Relaxed structures from a DFT study of a Ga dangling bond (backed by two As and one O) near the interface of Al2O3 on cation-terminated In0.5Ga0.5As(001)

They can include metastable forms and reference structures, such as a clean host or a free molecule. Learned potentials proposed many of the starting structures, and made any amorphous part.

A reaction's end (Al58As48Ga28H3In28O98, charge +1), relaxed in r2SCAN:
263
Lattice="11.849 0 0 0 11.7451 0 0.4268 0.5867 31.418" pbc="T T T"
In 6.544 5.644 0.03
In 0.481 0.109 0.085
Ga 9.107 3.141 0.11
O 7.908 10.602 0.139
Ga 2.687 3.314 0.255
In 11.441 6.614 0.285
In 6.155 0.064 0.465
Ga 2.93 9.174 0.872
Ga 8.998 9.281 0.869
As 4.404 4.749 1.517
As 7.667 1.816 1.664
As 10.275 4.716 1.668
As 1.702 1.675 1.837
As 1.566 7.471 1.835
As 7.554 7.476 1.756
As 10.572 10.783 1.902
As 4.444 10.637 2.014
In 0.069 3.226 3.128
In 5.943 3.275 3.08
Ga 9.041 0.374 3.233
Ga 3.124 6.087 3.193
Ga 8.904 6.08 3.251
In 6.019 8.971 3.292
In 0.108 9.116 3.329
Ga 3.029 0.356 3.403
As 1.711 4.641 4.637
As 7.658 10.548 4.628
As 4.484 1.808 4.722
As 10.329 1.848 4.72
As 7.54 4.635 4.696
As 4.354 7.597 4.734
As 10.317 7.577 4.68
As 1.71 10.554 4.799
In 6.057 0.252 6.133
In 0.117 6.132 6.118
Ga 8.979 9.081 6.132
In 11.909 0.317 6.163
Ga 3.06 3.225 6.158
Ga 8.94 3.236 6.185
In 5.996 6.142 6.17
Ga 3.05 9.087 6.23
As 7.61 1.735 7.644
As 1.69 1.763 7.627
As 4.402 4.681 7.642
As 10.342 4.695 7.616
As 1.671 7.606 7.645
As 7.603 7.636 7.615
As 4.441 10.566 7.638
As 10.325 10.554 7.611
Ga 3.052 0.286 9.079
Ga 8.977 0.266 9.091
In 6.006 3.212 9.098
In 11.924 3.215 9.094
Ga 3.043 6.144 9.088
Ga 8.984 6.171 9.064
In 6.01 9.084 9.11
In 11.908 9.085 9.086
As 7.623 4.707 10.538
As 1.661 10.566 10.534
As 10.344 1.726 10.569
As 4.403 1.752 10.565
As 1.658 4.713 10.554
As 4.418 7.582 10.563
As 10.336 7.603 10.576
As 7.617 10.547 10.569
Ga 3.002 9.053 11.947
In 6.046 0.312 12.012
Ga 3.02 3.242 11.979
Ga 8.988 3.241 11.989
Ga 8.96 9.058 12.022
In 11.934 0.262 12.058
In 6.048 6.152 12.055
In 11.937 6.156 12.073
As 4.388 10.516 13.34
As 1.645 1.835 13.474
As 7.629 1.824 13.475
As 4.404 4.671 13.466
As 10.352 4.653 13.534
As 1.665 7.663 13.536
As 10.312 10.503 13.497
As 7.651 7.597 13.566
Ga 3.061 0.281 14.717
Ga 8.988 0.316 14.876
Ga 3.054 6.143 14.907
In 5.976 9.143 14.867
In 5.949 3.195 14.966
Ga 9.023 6.084 15.043
In 11.802 8.997 15.049
In 11.918 3.232 15.089
As 1.602 10.715 16.185
As 4.496 1.466 16.305
As 7.473 10.754 16.279
As 4.489 7.584 16.37
As 10.354 1.607 16.511
As 7.612 4.555 16.487
As 1.774 4.723 16.461
As 10.393 7.434 16.673
Ga 2.902 9.088 17.395
Ga 8.777 9.111 17.476
Ga 3.067 2.913 17.571
In 6.414 6.465 17.761
Ga 8.797 2.838 17.941
In 0.426 0.487 17.993
O 1.531 8.04 18.142
In 6.087 0.357 18.215
In 0.538 6.206 18.284
O 7.408 8.154 18.38
O 1.635 2.125 18.552
O 7.797 1.526 18.933
O 4.309 3.346 18.928
H 9.485 3.766 19.016
O 2.825 10.058 19.085
O 8.756 10.179 19.099
O 3.309 6.058 19.486
O 4.401 0.704 19.609
Al 1.368 9.018 19.579
Al 4.534 4.887 19.706
Al 7.245 9.296 19.735
O 5.744 10.232 19.654
O 0.725 4.626 19.762
O 6.029 5.864 19.77
O 11.515 9.353 19.828
O 11.673 11.767 19.934
Al 1.195 2.963 20.032
Al 10.198 10.647 20.106
Al 4.077 10.786 20.139
Al 4.365 2.254 20.533
H 8.837 3.674 20.55
O 11.821 6.984 20.456
Al 7.994 1.473 20.731
O 11.569 2.472 20.846
O 2.287 8.352 20.944
O 6.319 2.388 20.96
Al 3.103 6.84 20.989
O 9.583 0.493 21.105
O 2.601 2.896 21.088
Al 0.495 5.549 21.231
O 7.224 8.218 21.182
O 8.852 3.108 21.349
O 4.622 4.108 21.331
Al 6.203 6.75 21.334
Al 11.037 8.36 21.33
O 9.61 9.547 21.395
Al 11.493 0.796 21.607
O 3.261 10.628 21.809
O 7.341 11.975 21.902
Al 10.537 3.288 22.013
O 2.144 5.673 21.995
O 4.561 6.945 21.971
Al 6.221 3.817 22.103
O 4.345 1.248 22.167
O 11.034 4.943 22.259
O 1.292 0.887 22.413
Al 3.026 4.079 22.437
O 6.873 5.454 22.37
O 9.929 7.401 22.464
Al 8.525 8.566 22.484
O 0.37 9.068 22.518
Al 2.193 9.263 22.475
Al 6.006 1.098 22.654
Al 9.017 11.513 22.797
Al 2.929 12.11 22.821
O 10.893 11.442 23.014
O 11.096 2.316 23.315
O 6.521 2.711 23.415
Al 10.306 6.065 23.522
O 1.632 3.731 23.618
O 2.912 8.093 23.63
O 4.249 4.708 23.652
O 8.569 9.986 23.653
Al 1.104 2.02 23.833
Al 3.842 6.551 23.782
O 7.638 7.698 23.818
Al 11.841 10.231 23.823
O 8.874 1.22 23.915
Al 7.282 6.008 24.06
O 1.83 10.327 24.072
O 8.966 5.177 24.22
O 2.85 1.285 24.365
O 6.222 12.195 24.382
O 11.795 6.365 24.455
Al 7.37 1.775 24.633
Al 1.211 5.1 24.741
O 5.319 6.793 24.719
Al 10.352 1.678 24.932
Al 8.205 8.948 25.087
Al 2.438 8.972 25.099
O 2.699 5.893 25.213
O 11.049 9.558 25.239
O 12.133 1.417 25.265
Al 5.052 4.668 25.27
O 6.82 4.786 25.251
O 6.38 9.534 25.38
O 9.508 7.551 25.537
Al 8.566 4.148 25.714
Al 11.44 7.774 25.72
O 10.274 3.365 25.788
Al 3.727 1.461 25.908
Al 5.427 8.148 25.893
Al 6.108 11.209 25.866
O 4.647 3.035 25.976
O 7.868 2.527 26.083
O 1.281 8.306 26.214
O 3.762 8.736 26.216
O 9.759 0.492 26.261
O 1.071 4.298 26.319
O 4.601 11.792 26.536
O 8.616 9.693 26.687
Al 10.31 10.504 26.712
Al 0.773 1.034 26.879
O 4.555 5.366 26.923
Al 2.653 5.087 27.043
O 2.427 1.485 27.141
Al 11.45 3.662 27.108
O 11.168 6.567 27.061
Al 9.404 6.651 27.058
O 6.595 7.462 27.078
O 12.112 11.164 27.085
O 6.977 12.05 27.202
O 8.75 5.042 27.256
Al 8.487 1.276 27.387
Al 2.631 8.092 27.612
Al 4.892 3.657 27.757
O 11.566 2.061 27.879
O 1.944 6.446 27.976
Al 7.646 8.835 28.034
Al 5.626 6.336 28.147
O 3.14 3.802 28.228
O 10.836 9.439 28.215
O 4.189 7.559 28.424
O 6.063 9.713 28.418
Al 5.447 12.084 28.368
O 4.948 2.076 28.466
O 8.817 2.663 28.55
O 6.295 4.615 28.484
Al 12.135 6.203 28.462
O 8.88 7.463 28.463
Al 12.225 10.399 28.643
Al 8.041 4.221 28.734
O 11.781 4.49 28.696
O 1.98 9.516 28.696
Al 3.115 1.944 28.781
O 9.268 12.042 28.817
O 3.74 11.893 29.153
Al 10.59 1.401 29.251
Al 5.216 8.574 29.438
Al 10.002 8.467 29.47
O 8.445 9.499 29.518
O 6.221 7.129 29.746
O 11.451 7.182 29.687
O 11.769 11.761 29.737
Al 3.042 10.469 29.775
Al 8.109 11.159 29.803
O 6.549 12.016 29.836
O 1.736 2.12 29.92
Al 0.661 3.531 30.039
O 8.349 4.758 30.441
O 10.911 2.675 30.579
O 4.204 9.384 30.594
H 4.141 3.235 30.698
O 1.517 4.651 31.072
O 10.469 8.817 31.184
O 2.151 10.773 31.255

A reaction's end (Al58As48Ga28H3In28O98, charge +1), relaxed in r2SCAN:
263
Lattice="11.849 0 0 0 11.7451 0 0.4268 0.5867 31.418" pbc="T T T"
In 6.543 5.632 0.02
In 0.474 0.112 0.06
Ga 9.111 3.136 0.103
O 7.903 10.604 0.129
Ga 2.676 3.311 0.24
In 11.445 6.613 0.275
In 6.154 0.065 0.455
Ga 2.928 9.175 0.863
Ga 8.996 9.283 0.853
As 4.404 4.742 1.518
As 7.67 1.813 1.664
As 10.279 4.715 1.664
As 7.558 7.471 1.749
As 1.702 1.667 1.827
As 1.569 7.47 1.834
As 10.572 10.783 1.893
As 4.448 10.634 2.009
In 0.076 3.224 3.119
In 5.948 3.274 3.079
Ga 9.046 0.372 3.229
Ga 3.131 6.087 3.189
Ga 8.91 6.078 3.245
In 6.026 8.968 3.284
In 0.11 9.119 3.321
Ga 3.033 0.354 3.395
As 1.719 4.639 4.637
As 7.664 10.544 4.629
As 4.49 1.804 4.723
As 10.339 1.846 4.719
As 7.55 4.633 4.699
As 4.363 7.597 4.736
As 10.325 7.576 4.681
As 1.716 10.552 4.799
In 6.066 0.25 6.131
In 0.128 6.132 6.115
Ga 8.988 9.08 6.132
In 11.919 0.318 6.162
Ga 3.069 3.224 6.158
Ga 8.953 3.234 6.186
In 6.007 6.143 6.169
Ga 3.059 9.086 6.23
As 7.622 1.731 7.649
As 1.702 1.76 7.634
As 4.415 4.68 7.647
As 10.358 4.693 7.624
As 7.615 7.633 7.623
As 4.452 10.563 7.646
As 10.337 10.553 7.617
As 1.683 7.602 7.65
Ga 3.066 0.285 9.085
Ga 8.991 0.264 9.097
In 6.022 3.212 9.098
In 11.944 3.217 9.103
Ga 3.06 6.143 9.094
Ga 9 6.169 9.068
In 6.023 9.083 9.116
In 11.922 9.084 9.088
As 7.639 4.706 10.547
As 1.676 10.561 10.544
As 10.358 1.728 10.578
As 4.423 1.751 10.572
As 1.685 4.71 10.574
As 4.434 7.58 10.578
As 10.354 7.6 10.586
As 7.633 10.542 10.583
In 6.061 0.309 12.021
Ga 3.053 3.24 11.997
Ga 9.005 3.244 11.997
Ga 8.976 9.049 12.033
Ga 3.017 9.051 11.961
In 11.951 0.263 12.06
In 6.069 6.152 12.064
In 11.961 6.16 12.084
As 4.407 10.513 13.355
As 1.669 1.829 13.479
As 7.651 1.823 13.489
As 4.442 4.67 13.499
As 10.376 4.652 13.549
As 10.337 10.494 13.506
As 7.669 7.587 13.592
As 1.685 7.662 13.56
Ga 3.086 0.284 14.731
Ga 8.991 0.287 14.874
Ga 3.074 6.138 14.931
In 6.002 9.15 14.886
In 5.977 3.177 15.002
In 11.965 3.248 15.09
Ga 9.086 6.107 15.062
In 11.815 8.993 15.076
As 1.626 10.713 16.196
As 4.495 1.473 16.334
As 7.472 10.771 16.31
As 4.508 7.59 16.381
As 10.47 1.537 16.51
As 1.799 4.721 16.485
As 7.654 4.584 16.558
As 10.404 7.452 16.716
Ga 2.908 9.08 17.424
Ga 8.774 9.132 17.516
Ga 3.084 2.924 17.632
Ga 8.643 2.585 17.66
In 6.386 6.487 17.835
In 0.541 0.425 18.099
O 1.541 8.022 18.153
In 0.561 6.192 18.311
In 6.017 12.08 18.277
O 7.392 8.185 18.404
O 1.635 2.144 18.59
O 7.836 1.494 18.892
O 4.351 3.345 18.942
O 2.788 10.06 19.096
O 8.751 10.201 19.127
O 3.367 6.033 19.515
O 4.316 0.707 19.602
Al 1.348 8.982 19.604
H 9.35 5.934 19.66
O 5.717 10.256 19.666
O 0.729 4.641 19.77
Al 4.58 4.85 19.796
O 6.069 5.848 19.805
Al 7.234 9.323 19.774
O 11.494 9.35 19.813
H 8.93 5.37 19.907
O 11.698 11.77 19.996
Al 1.168 2.974 20.078
Al 10.207 10.667 20.138
Al 4.028 10.796 20.165
O 11.847 6.995 20.474
Al 4.395 2.256 20.578
Al 8.034 1.489 20.74
O 11.466 2.523 20.791
O 6.301 2.214 20.871
O 2.303 8.344 20.95
Al 3.121 6.829 21.007
O 9.594 0.511 21.101
O 2.622 2.951 21.087
O 7.212 8.232 21.2
Al 0.486 5.538 21.26
Al 11.025 8.361 21.338
O 8.604 3.129 21.427
O 4.781 4.029 21.375
Al 6.221 6.734 21.377
O 9.607 9.562 21.413
Al 11.443 0.88 21.661
O 3.218 10.63 21.813
Al 10.32 3.308 21.938
Al 6.709 3.704 21.894
O 7.365 11.927 21.896
O 2.15 5.673 21.996
O 4.574 6.94 21.991
O 4.333 1.208 22.167
O 10.986 4.928 22.234
O 1.281 0.945 22.386
Al 3.089 4.09 22.448
O 6.953 5.446 22.354
O 9.922 7.404 22.462
Al 8.518 8.564 22.5
O 0.362 9.075 22.51
Al 2.18 9.26 22.48
Al 6.013 1.084 22.611
Al 9 11.495 22.803
Al 2.9 12.119 22.826
O 10.88 11.449 23.027
O 11.037 2.31 23.221
O 6.56 2.696 23.335
Al 10.301 6.049 23.499
O 1.625 3.758 23.608
O 2.901 8.106 23.639
O 4.187 4.755 23.698
O 8.568 9.972 23.671
Al 1.082 2.067 23.802
Al 3.826 6.565 23.82
O 7.63 7.688 23.825
Al 11.827 10.234 23.82
O 8.856 1.182 23.929
Al 7.294 5.99 24.047
O 1.812 10.342 24.071
O 8.974 5.174 24.228
O 6.198 0.461 24.367
O 2.827 1.302 24.358
O 11.782 6.371 24.437
Al 7.353 1.784 24.6
Al 1.205 5.115 24.737
O 5.31 6.81 24.735
Al 10.334 1.673 24.892
Al 8.193 8.939 25.099
Al 2.424 8.99 25.106
O 12.113 1.445 25.226
Al 5.064 4.649 25.248
O 6.825 4.778 25.244
O 11.039 9.553 25.233
O 2.657 5.944 25.254
O 6.374 9.54 25.386
O 9.495 7.555 25.546
Al 8.564 4.138 25.707
Al 11.428 7.773 25.712
O 10.266 3.355 25.766
Al 6.098 11.221 25.847
Al 3.719 1.462 25.89
Al 5.418 8.158 25.902
O 4.657 3.021 25.963
O 7.856 2.518 26.066
O 1.267 8.316 26.218
O 3.751 8.755 26.221
O 9.764 0.491 26.255
O 1.06 4.3 26.311
O 4.59 11.794 26.529
O 8.61 9.693 26.695
Al 10.303 10.503 26.701
Al 0.759 1.044 26.84
O 4.558 5.354 26.907
Al 2.645 5.1 27.029
O 2.414 1.485 27.122
Al 11.438 3.663 27.089
Al 9.398 6.645 27.056
O 11.163 6.562 27.051
O 6.595 7.466 27.082
O 12.112 11.17 27.061
O 6.966 12.046 27.196
O 8.753 5.031 27.253
Al 8.481 1.265 27.362
Al 2.621 8.092 27.605
Al 4.886 3.654 27.74
O 11.565 2.064 27.863
O 1.939 6.448 27.986
Al 7.646 8.83 28.037
Al 5.623 6.326 28.132
O 3.131 3.802 28.21
O 10.836 9.443 28.209
O 4.187 7.554 28.41
O 6.067 9.707 28.434
Al 5.437 12.088 28.356
O 4.937 2.078 28.462
O 8.832 2.652 28.537
O 6.296 4.605 28.475
Al 12.128 6.2 28.453
O 8.881 7.457 28.466
Al 12.224 10.411 28.621
Al 8.041 4.208 28.723
O 11.768 4.488 28.686
O 1.973 9.519 28.692
Al 3.103 1.944 28.759
O 9.256 12.033 28.803
O 3.73 11.892 29.143
Al 10.566 1.412 29.223
Al 5.209 8.562 29.433
Al 10.006 8.468 29.462
O 8.447 9.492 29.524
O 6.206 7.112 29.746
O 11.446 7.177 29.683
O 11.76 11.77 29.719
Al 3.037 10.468 29.766
Al 8.098 11.153 29.789
O 6.541 12.02 29.83
O 1.738 2.126 29.916
Al 0.654 3.531 30.022
O 8.346 4.743 30.436
O 10.906 2.673 30.57
O 4.193 9.376 30.588
H 4.146 3.256 30.689
O 1.504 4.648 31.068
O 10.475 8.816 31.181
O 2.15 10.777 31.252

A reaction's end (Al58As48Ga28H3In28O98, charge +1), relaxed in r2SCAN:
263
Lattice="11.849 0 0 0 11.7451 0 0.4268 0.5867 31.418" pbc="T T T"
In 6.543 5.631 0.025
In 0.47 0.109 0.065
Ga 9.109 3.137 0.108
O 7.905 10.597 0.128
Ga 2.677 3.314 0.241
In 11.443 6.611 0.287
In 6.157 0.06 0.459
Ga 2.927 9.171 0.863
Ga 8.997 9.278 0.861
As 4.403 4.738 1.515
As 7.67 1.81 1.663
As 10.278 4.71 1.667
As 1.701 1.668 1.822
As 1.57 7.467 1.834
As 7.557 7.468 1.751
As 10.573 10.778 1.895
As 4.447 10.629 2.006
In 0.075 3.218 3.125
In 5.947 3.269 3.081
Ga 9.046 0.367 3.232
Ga 3.13 6.081 3.192
Ga 8.907 6.073 3.25
In 6.024 8.964 3.289
In 0.11 9.114 3.327
Ga 3.031 0.35 3.394
As 1.718 4.633 4.637
As 7.664 10.539 4.628
As 4.488 1.797 4.72
As 10.338 1.838 4.719
As 7.547 4.627 4.698
As 4.362 7.59 4.736
As 10.324 7.569 4.681
As 1.716 10.548 4.797
In 6.064 0.244 6.134
In 0.125 6.124 6.12
Ga 8.987 9.072 6.135
In 11.918 0.309 6.167
Ga 3.068 3.217 6.16
Ga 8.951 3.226 6.188
In 6.005 6.135 6.174
Ga 3.057 9.079 6.231
As 7.621 1.723 7.648
As 1.701 1.754 7.633
As 4.413 4.671 7.647
As 10.355 4.682 7.621
As 1.682 7.595 7.649
As 7.613 7.626 7.621
As 10.336 10.543 7.617
As 4.451 10.555 7.642
Ga 3.065 0.276 9.084
Ga 8.989 0.254 9.099
In 6.02 3.203 9.103
In 11.942 3.208 9.106
Ga 3.056 6.134 9.097
Ga 8.996 6.156 9.067
In 6.021 9.075 9.118
In 11.92 9.073 9.092
As 7.634 4.698 10.549
As 1.677 10.554 10.54
As 4.421 1.739 10.571
As 10.357 1.718 10.578
As 1.681 4.701 10.573
As 4.432 7.572 10.576
As 10.353 7.581 10.578
As 7.632 10.533 10.581
In 6.063 0.303 12.025
Ga 3.051 3.23 11.997
Ga 9.002 3.233 12
Ga 3.018 9.045 11.96
Ga 8.974 9.029 12.024
In 11.952 0.253 12.063
In 6.06 6.14 12.071
In 11.954 6.144 12.088
As 4.41 10.503 13.356
As 1.67 1.82 13.481
As 7.647 1.816 13.488
As 4.436 4.652 13.502
As 10.33 10.475 13.485
As 10.372 4.638 13.551
As 7.666 7.578 13.587
As 1.685 7.651 13.553
Ga 3.093 0.278 14.731
Ga 3.071 6.127 14.928
In 5.996 9.132 14.892
Ga 9.002 12.021 14.859
In 6.002 3.194 15.018
In 11.94 3.207 15.099
Ga 9.043 6.066 15.065
In 11.821 8.996 15.057
As 1.641 10.697 16.198
As 4.508 1.476 16.331
As 7.467 10.772 16.293
As 4.515 7.557 16.391
As 10.398 1.529 16.478
As 1.768 4.723 16.483
As 7.684 4.537 16.564
As 10.387 7.457 16.684
Ga 2.921 9.056 17.413
Ga 8.77 9.141 17.495
Ga 3.084 2.933 17.595
In 6.447 6.459 17.8
Ga 8.877 2.748 17.948
In 0.477 0.453 18.021
O 1.532 8.026 18.16
In 6.082 0.387 18.263
In 0.491 6.222 18.28
O 7.403 8.183 18.398
O 1.61 2.163 18.576
O 7.845 1.492 18.943
O 4.315 3.353 18.953
H 9.755 3.499 19.024
O 2.825 10.042 19.09
O 8.762 10.206 19.122
O 3.352 6.033 19.522
O 4.335 0.721 19.6
Al 1.373 9.007 19.595
O 5.739 10.273 19.668
O 0.698 4.669 19.792
Al 4.581 4.868 19.779
O 6.068 5.861 19.795
Al 7.238 9.328 19.754
H 10.808 2.607 19.932
O 11.543 9.435 19.86
Al 1.247 3.043 20.035
O 11.619 11.899 19.97
Al 10.2 10.706 20.125
Al 4.053 10.807 20.141
O 11.794 7.025 20.469
Al 4.396 2.262 20.568
O 11.37 2.615 20.742
Al 7.994 1.508 20.762
O 6.276 2.238 20.901
Al 3.112 6.837 21.005
O 2.281 8.343 20.959
O 2.603 2.962 21.112
O 9.581 0.56 21.16
O 7.216 8.245 21.195
Al 0.453 5.588 21.272
Al 11.027 8.408 21.344
O 4.755 4.052 21.374
Al 6.212 6.75 21.36
O 9.608 9.608 21.418
O 8.55 3.149 21.513
Al 11.389 0.874 21.734
O 3.204 10.642 21.795
Al 6.662 3.728 21.923
O 7.342 11.948 21.921
O 2.128 5.692 22.002
O 4.565 6.955 21.989
Al 10.195 3.41 22.099
O 4.309 1.225 22.169
O 10.969 4.976 22.282
O 1.254 0.98 22.366
Al 3.087 4.12 22.447
O 6.921 5.468 22.363
O 9.924 7.453 22.476
Al 8.51 8.592 22.491
O 0.363 9.09 22.535
Al 2.18 9.27 22.477
Al 5.984 1.101 22.625
Al 8.969 11.514 22.822
Al 2.88 12.121 22.805
O 10.863 11.458 23.086
O 11.042 2.301 23.166
O 6.51 2.715 23.366
O 1.622 3.771 23.61
Al 10.273 6.134 23.564
O 2.913 8.131 23.645
O 4.186 4.77 23.702
O 8.554 9.989 23.677
Al 1.116 2.076 23.818
Al 3.838 6.586 23.822
O 7.64 7.699 23.823
Al 11.829 10.236 23.847
O 8.843 1.221 23.936
Al 7.255 6.013 24.052
O 1.818 10.368 24.075
O 8.96 5.157 24.199
O 2.812 1.305 24.349
O 6.187 0.467 24.375
O 11.797 6.399 24.449
Al 7.327 1.8 24.615
Al 1.21 5.136 24.736
O 5.333 6.828 24.722
Al 10.326 1.657 24.906
Al 8.195 8.939 25.094
Al 2.443 9.017 25.109
O 12.106 1.454 25.215
Al 5.063 4.629 25.245
O 6.822 4.784 25.249
O 2.663 5.961 25.254
O 11.04 9.548 25.251
O 6.382 9.544 25.387
O 9.519 7.518 25.507
O 10.267 3.353 25.742
Al 8.558 4.142 25.7
Al 11.457 7.783 25.727
Al 6.091 11.22 25.849
Al 3.714 1.454 25.886
Al 5.428 8.164 25.907
O 4.658 3.009 25.956
O 7.85 2.526 26.078
O 1.287 8.336 26.22
O 3.766 8.765 26.222
O 1.057 4.309 26.302
O 9.756 12.227 26.251
O 4.581 11.787 26.524
O 8.624 9.666 26.692
Al 10.302 10.498 26.715
Al 0.753 1.049 26.837
O 4.563 5.349 26.895
Al 2.649 5.106 27.027
Al 9.414 6.645 27.049
O 2.409 1.489 27.113
Al 11.435 3.669 27.081
O 11.178 6.578 27.061
O 6.609 7.457 27.073
O 12.111 11.174 27.058
O 8.774 5.027 27.246
O 6.961 12.045 27.192
Al 8.475 1.264 27.367
Al 2.63 8.097 27.605
Al 4.889 3.652 27.736
O 11.551 2.066 27.847
O 1.944 6.453 27.984
Al 7.651 8.817 28.039
Al 5.634 6.321 28.126
O 3.135 3.803 28.199
O 10.844 9.444 28.213
O 4.197 7.547 28.4
O 6.071 9.696 28.424
Al 5.438 12.088 28.361
O 4.938 2.076 28.456
O 8.836 2.649 28.535
O 6.305 4.601 28.46
Al 12.137 6.2 28.465
O 8.892 7.453 28.458
Al 12.231 10.416 28.623
Al 8.05 4.209 28.722
O 11.77 4.488 28.679
O 1.98 9.524 28.687
Al 3.102 1.947 28.757
O 9.256 12.028 28.797
O 3.731 11.893 29.138
Al 10.564 1.415 29.222
Al 5.214 8.556 29.432
Al 10.013 8.464 29.466
O 8.452 9.487 29.518
O 6.217 7.108 29.737
O 11.45 7.176 29.69
O 11.761 11.775 29.713
Al 3.042 10.469 29.767
Al 8.101 11.147 29.791
O 6.544 12.013 29.827
O 1.73 2.125 29.901
Al 0.651 3.531 30.023
O 8.349 4.743 30.431
O 10.904 2.676 30.564
O 4.196 9.373 30.582
H 4.135 3.252 30.677
O 1.507 4.652 31.057
O 10.475 8.815 31.182
O 2.151 10.776 31.247
